Relaxed point defects in Y2Te2S (R-3m)

Each is one defect in a periodic cell, named by the atoms that it adds and removes. Nearby atoms may have rearranged, and its site needn't be the most stable one. Unless it was free, the lattice is the bulk crystal's, which may come from another functional.

Y in place of one S atom (S9Te20Y21, charge +3), loosely relaxed in r2SCAN+rVV10:
50
Lattice="10.451 -3.6203 0 -4.1804 2.4136 -10.0539 0 14.4813 0" pbc="T T T"
S -2.147 13.194 -10.052
S 2.128 6.045 -10.005
S 4.189 9.53 -10.041
S -4.16 9.622 -10.005
S 0.027 9.666 -9.997
Y 6.272 1.203 -8.413
Y 4.187 12.052 -8.385
Y -2.099 15.678 -8.368
Y 2.058 1.25 -8.31
Y -0.012 4.804 -8.296
Y 4.18 4.833 -8.275
Y 2.136 8.412 -8.267
Y 6.263 8.404 -8.259
Y -2.043 8.455 -8.296
Y -0.015 12.059 -8.28
Te 4.178 0 -6.723
Te -2.144 3.584 -6.665
Te 6.308 3.563 -6.678
Te 2.084 3.615 -6.587
Te 0.02 7.203 -6.625
Te -2.074 10.841 -6.572
Te 2.131 10.879 -6.644
Te 6.262 10.879 -6.649
Te -0.041 14.499 -6.635
Te 4.194 7.203 -6.545
Te 4.512 2.716 -3.588
Te 5.898 -0.991 -3.506
Te 0.024 9.321 -3.534
Te 8.442 2.328 -3.418
Te 2.126 5.963 -3.369
Te 6.368 6.145 -3.374
Te 4.181 9.676 -3.353
Te 1.975 13.241 -3.366
Te -0.018 2.417 -3.329
Te 8.342 9.686 -3.295
Y 2.665 1.52 -1.893
Y 7.78 -2.111 -1.796
Y -0.056 11.442 -1.754
Y -0.006 14.514 -1.783
Y 8.321 4.711 -1.659
Y 6.357 1.344 -1.622
Y 0.047 4.875 -1.583
Y 4.278 4.952 -1.622
Y 2.143 8.328 -1.638
Y 6.205 8.443 -1.573
Y 4.047 12.015 -1.594
S 8.29 0.017 -0.01
S 4.19 0.079 -0.027
S 2.213 3.631 -0.042
S 6.159 10.941 -0.012

Y in place of one S atom (S9Te20Y21, charge +5), relaxed in r2SCAN+rVV10:
50
Lattice="10.451 -3.6203 0 -4.1804 2.4136 -10.0539 0 14.4813 0" pbc="T T T"
S 2.119 6.038 -10.033
S -4.161 9.636 -10.029
S 0.011 9.669 -10.01
Y 6.335 1.521 -8.39
Y 3.947 11.864 -8.369
Y 2.098 1.273 -8.325
Y 0.026 4.819 -8.322
Y 4.155 4.87 -8.275
Y 2.107 8.359 -8.279
Y 6.255 8.37 -8.296
Y -2.012 8.501 -8.304
Y -0.044 12.032 -8.27
Y -1.857 15.551 -8.264
Te 4.333 -0.079 -6.978
Te -2.199 3.571 -6.808
Te 6.253 10.939 -6.815
Te 2.084 3.616 -6.565
Te 6.321 3.708 -6.58
Te 0.003 7.191 -6.609
Te 4.189 7.227 -6.537
Te 2.036 10.801 -6.544
Te -2.091 10.856 -6.538
Te 0.099 14.436 -6.499
Te 5.833 -0.984 -3.595
Te 4.534 2.726 -3.636
Te 0.007 9.261 -3.599
Te 8.437 2.318 -3.491
Te 2.112 5.956 -3.438
Te 6.362 6.143 -3.427
Te 4.177 9.676 -3.426
Te 1.874 13.33 -3.173
Te -0.027 2.298 -3.12
Te 8.442 9.74 -3.084
Y 7.716 -2.064 -1.854
Y 2.703 1.55 -1.913
Y -0.054 11.367 -1.805
Y 6.365 1.347 -1.673
Y 8.3 4.695 -1.704
Y 4.271 4.976 -1.668
Y 2.151 8.312 -1.692
Y 0.043 4.931 -1.617
Y 6.16 8.428 -1.616
Y 4.048 11.98 -1.627
Y 0.009 14.523 -1.289
S 4.21 0.063 -0.033
S 8.284 0.071 -0.014
S 2.215 3.678 -0.047
S 8.345 7.087 -0.005
S 2.063 10.754 -0.011
S 6.136 10.92 -0.008

Y in place of one S atom (S9Te20Y21, charge -1), loosely relaxed in r2SCAN+rVV10:
50
Lattice="10.451 -3.6203 0 -4.1804 2.4136 -10.0539 0 14.4813 0" pbc="T T T"
S 4.009 2.834 -10.008
S -1.879 6.43 -10
S -0.02 9.569 -10.042
Y -4.179 16.889 -10.05
S 0.416 2.732 -9.939
Y -1.433 15.399 -8.996
Y 3.686 11.653 -8.906
Y 6.27 1.896 -8.721
Y 6.275 8.237 -8.437
Y 4.177 5.007 -8.347
Y 0.161 5.121 -8.333
Y 2.064 8.409 -8.333
Y -2.081 8.568 -8.299
Y -0.039 11.949 -8.272
Y 2.084 1.748 -8.129
Te 4.317 -0.135 -7.864
Te 6.376 11.131 -7.767
Te -2.288 3.506 -7.736
Te 0.152 14.503 -6.693
Te 6.253 3.76 -6.564
Te 4.217 7.34 -6.578
Te 2.12 10.817 -6.594
Te -0.026 7.374 -6.51
Te -2.175 10.925 -6.498
Te 2.091 3.995 -6.396
Te 4.183 9.283 -3.661
Te 8.448 2.345 -3.563
Te 4.153 2.453 -3.467
Te 2.056 5.937 -3.483
Te 6.3 5.902 -3.55
Te 0.018 9.504 -3.503
Te 6.12 -1.232 -3.363
Te -0.11 2.144 -2.262
Te 8.562 9.77 -2.32
Te 1.95 13.409 -2.195
Y 4.187 11.526 -1.923
Y 6.311 1.323 -1.786
Y 8.35 4.703 -1.762
Y 4.208 4.864 -1.728
Y 6.112 8.154 -1.725
Y 2.097 8.268 -1.711
Y -0.002 5.044 -1.623
Y 0.001 11.372 -1.352
Y 2.592 1.617 -1.152
Y 7.697 -2.131 -1.052
S 8.157 6.842 -0.059
S 5.855 10.535 -0.116
S 6.292 3.704 -0.018
S 0.001 7.241 -0.002
S 2.256 10.441 -0.049

Y in place of one S atom (S9Te20Y21, charge +2, atomic moments summing to 0.7 μB), relaxed in r2SCAN+rVV10:
50
Lattice="10.451 -3.6203 0 -4.1804 2.4136 -10.0539 0 14.4813 0" pbc="T T T"
S 0.008 9.653 -10.04
S -2.018 13.085 -10.047
Y 6.329 1.718 -8.489
Y 0.078 4.858 -8.355
Y 3.77 11.764 -8.433
Y -1.647 15.435 -8.388
Y 2.131 1.303 -8.317
Y 4.139 4.897 -8.338
Y 2.058 8.346 -8.333
Y 6.264 8.337 -8.339
Y -2.018 8.529 -8.32
Y -0.036 11.991 -8.297
Te 4.451 -0.138 -7.213
Te -2.261 3.509 -7.121
Te 6.288 11.04 -7.115
Te 2.097 3.65 -6.568
Te 6.282 3.813 -6.566
Te -0.028 7.188 -6.586
Te 4.174 7.255 -6.581
Te 1.957 10.691 -6.509
Te -2.128 10.883 -6.537
Te 0.226 14.378 -6.502
Te 6.047 -1.108 -3.553
Te 4.318 2.58 -3.551
Te 8.401 2.387 -3.524
Te 2.098 6.019 -3.475
Te 6.302 6.085 -3.473
Te -0.009 9.46 -3.495
Te 4.17 9.628 -3.487
Te -0.015 2.226 -2.914
Te 8.528 9.765 -2.942
Te 1.823 13.41 -2.863
Y 6.312 1.281 -1.762
Y 7.909 -2.17 -1.657
Y 8.292 4.743 -1.741
Y 0.008 4.942 -1.719
Y 4.216 4.926 -1.726
Y 2.131 8.377 -1.718
Y 6.191 8.417 -1.704
Y 4.134 11.974 -1.735
Y 2.513 1.499 -1.625
Y -0.057 11.561 -1.579
Y 0.003 0.003 -0.003
S 4.372 0.022 -0.002
S 8.284 0.192 -0.008
S 6.264 3.619 -0.02
S 2.226 3.832 -0.006
S 8.233 7.026 0
S 0.001 7.24 -0.002
S 6.077 10.831 0

Y in place of one S atom (S9Te20Y21, charge +4, atomic moments summing to 0.4 μB), relaxed in r2SCAN+rVV10:
50
Lattice="10.451 -3.6203 0 -4.1804 2.4136 -10.0539 0 14.4813 0" pbc="T T T"
S 2.133 6.042 -10.011
S 4.195 9.54 -10.043
S -4.158 9.626 -10.006
S 0.02 9.667 -9.996
Y 6.287 1.316 -8.367
Y 2.075 1.252 -8.317
Y -0.006 4.806 -8.302
Y 4.176 4.847 -8.265
Y 2.127 8.392 -8.261
Y 6.261 8.397 -8.262
Y -2.033 8.468 -8.295
Y -0.025 12.048 -8.274
Y 4.103 11.993 -8.34
Y -2.025 15.632 -8.307
Te 4.213 -0.017 -6.76
Te -2.164 3.583 -6.686
Te 6.253 10.889 -6.675
Te 2.085 3.612 -6.581
Te 6.319 3.615 -6.633
Te 0.014 7.202 -6.605
Te -2.076 10.842 -6.558
Te 2.092 10.847 -6.598
Te 0.002 14.478 -6.593
Te 4.195 7.211 -6.532
Te 4.558 2.739 -3.613
Te 0.022 9.264 -3.58
Te 5.85 -0.966 -3.549
Te 8.444 2.332 -3.436
Te 2.117 5.966 -3.394
Te 6.365 6.144 -3.387
Te 4.18 9.677 -3.374
Te -0.022 2.406 -3.3
Te 8.358 9.688 -3.261
Te 1.968 13.252 -3.343
Y 2.693 1.539 -1.939
Y 7.74 -2.088 -1.846
Y -0.057 11.393 -1.8
Y 8.32 4.707 -1.666
Y 2.147 8.323 -1.651
Y -0.001 14.517 -1.724
Y 6.363 1.345 -1.63
Y 0.049 4.89 -1.584
Y 4.277 4.964 -1.627
Y 6.191 8.441 -1.575
Y 4.047 12.007 -1.597
S 8.293 0.011 -0.016
S 4.168 0.078 -0.036
S 2.199 3.619 -0.048
S 2.034 10.787 -0.005
S 6.176 10.938 -0.013

Y in place of one Te atom (S10Te19Y21, charge +3), loosely relaxed in r2SCAN+rVV10:
50
Lattice="10.451 -3.6203 0 -4.1804 2.4136 -10.0539 0 14.4813 0" pbc="T T T"
S 6.244 -1.189 -10.013
S -0.012 2.414 -9.96
S 4.179 2.395 -9.951
S -2.109 6 -10.023
S 2.086 5.987 -10.036
S -2.082 13.337 -10.041
S 2.117 13.293 -9.956
Y 2.101 8.445 -8.355
Y 6.273 8.354 -8.42
Y 4.136 12.016 -8.368
Y -2.034 15.655 -8.366
Y 2.083 1.222 -8.255
Y 6.291 1.269 -8.345
Y 4.201 4.835 -8.302
Y 0.077 4.863 -8.345
Y -2.066 8.455 -8.346
Y 0.001 12.039 -8.321
Te -2.035 3.642 -6.597
Te 2.104 3.622 -6.582
Te 6.296 3.618 -6.613
Te 0.018 7.236 -6.635
Te 4.2 7.265 -6.644
Te 2.098 10.835 -6.62
Te 6.279 10.761 -6.645
Te -2.109 10.86 -6.643
Te -0.007 14.462 -6.6
Te 4.246 -0.059 -6.523
Y 6.445 -1.38 -4.81
Te 4.21 2.331 -3.367
Te 8.261 2.308 -3.392
Te -0.164 2.419 -3.378
Te 2.074 6.036 -3.398
Te 6.261 6.067 -3.404
Te -0.024 9.692 -3.414
Te 4.245 9.83 -3.397
Te 8.287 9.837 -3.406
Te 2.195 13.3 -3.374
Y 2.036 1.238 -1.688
Y -0.018 4.845 -1.675
Y 4.183 4.824 -1.715
Y 8.349 4.806 -1.74
Y 2.107 8.472 -1.746
Y 6.258 8.458 -1.684
Y -0.018 12.117 -1.748
Y 6.253 1.184 -1.557
Y 4.192 12.11 -1.553
Y 8.339 -2.397 -1.495
S 0.008 7.253 -0.022
S 4.181 7.255 -0.023
S 8.384 7.271 -0.011

Y in place of one Te atom (S10Te19Y21, charge +5), loosely relaxed in r2SCAN+rVV10:
50
Lattice="10.451 -3.6203 0 -4.1804 2.4136 -10.0539 0 14.4813 0" pbc="T T T"
S 0.023 2.388 -10.015
S 4.141 2.364 -10.022
S -2.075 5.999 -10
S 2.084 6.088 -9.986
S -2.156 13.269 -10.016
S 2.128 13.35 -10.037
S -4.12 16.861 -9.991
Y 6.316 1.305 -8.354
Y 6.235 8.301 -8.415
Y 4.123 11.993 -8.406
Y 2.027 1.256 -8.32
Y 0.054 4.934 -8.272
Y 4.205 4.853 -8.253
Y -2.064 8.463 -8.338
Y 2.095 8.482 -8.326
Y -0.021 12.008 -8.284
Y -2.034 15.644 -8.332
Te 6.268 10.732 -6.652
Te 4.163 -0.004 -6.62
Te -2.068 3.617 -6.556
Te 2.084 3.615 -6.582
Te 6.301 3.608 -6.598
Te 0.017 7.286 -6.584
Te 4.178 7.265 -6.6
Te -2.133 10.864 -6.617
Te 2.121 10.878 -6.603
Te -0.001 14.459 -6.601
Y 6.218 -1.338 -5.081
Te -0.01 9.66 -3.466
Te 4.292 2.322 -3.384
Te 8.249 2.282 -3.377
Te -0.084 2.388 -3.356
Te 2.065 6.006 -3.436
Te 6.264 6.081 -3.428
Te 4.25 9.846 -3.407
Te 8.307 9.857 -3.416
Te 2.282 13.272 -3.385
Y 8.359 4.846 -1.758
Y 2.082 8.415 -1.761
Y -0.015 12.06 -1.796
Y 2.149 1.223 -1.683
Y -0.007 4.831 -1.673
Y 4.178 4.875 -1.727
Y 6.261 8.459 -1.704
Y 8.601 -2.517 -1.41
Y 6.275 1.457 -1.403
Y 3.988 11.941 -1.411
S 0.001 7.237 -0.019
S 4.184 7.26 -0.018
S 8.389 7.269 -0.023

Y in place of one Te atom (S10Te19Y21, charge +4, atomic moments summing to 0.4 μB), loosely relaxed in r2SCAN+rVV10:
50
Lattice="10.451 -3.6203 0 -4.1804 2.4136 -10.0539 0 14.4813 0" pbc="T T T"
S 6.277 -1.21 -10.01
S 0 2.407 -9.983
S 4.155 2.377 -9.987
S -2.09 5.997 -10.007
S 2.084 6.024 -10.013
S -2.109 13.31 -10.033
S 2.124 13.324 -9.999
Y 6.299 1.286 -8.354
Y 6.256 8.332 -8.408
Y 4.128 12.004 -8.392
Y 2.044 1.243 -8.286
Y 4.2 4.843 -8.277
Y 0.058 4.892 -8.302
Y -2.063 8.458 -8.34
Y 2.098 8.46 -8.341
Y -0.007 12.026 -8.308
Y -2.042 15.654 -8.347
Te 4.188 -0.025 -6.583
Te -2.067 3.623 -6.566
Te 2.091 3.618 -6.577
Te 6.297 3.611 -6.607
Te 0.017 7.257 -6.607
Te 4.189 7.263 -6.62
Te 6.27 10.76 -6.641
Te -2.114 10.864 -6.63
Te 2.109 10.855 -6.616
Te -0.012 14.459 -6.602
Y 6.274 -1.331 -4.933
Te 4.251 2.325 -3.379
Te 8.265 2.306 -3.383
Te -0.108 2.407 -3.368
Te 2.076 6.021 -3.413
Te 6.269 6.069 -3.415
Te -0.013 9.669 -3.436
Te 4.251 9.834 -3.404
Te 8.312 9.828 -3.414
Te 2.245 13.289 -3.386
Y -0.005 12.083 -1.771
Y 2.096 1.229 -1.685
Y -0.007 4.838 -1.673
Y 4.188 4.846 -1.719
Y 8.358 4.826 -1.74
Y 2.099 8.444 -1.748
Y 6.267 8.457 -1.699
Y 8.471 -2.459 -1.476
Y 6.269 1.322 -1.488
Y 4.094 12.025 -1.487
S 0.009 7.249 -0.015
S 4.187 7.252 -0.019
S 8.393 7.268 -0.013
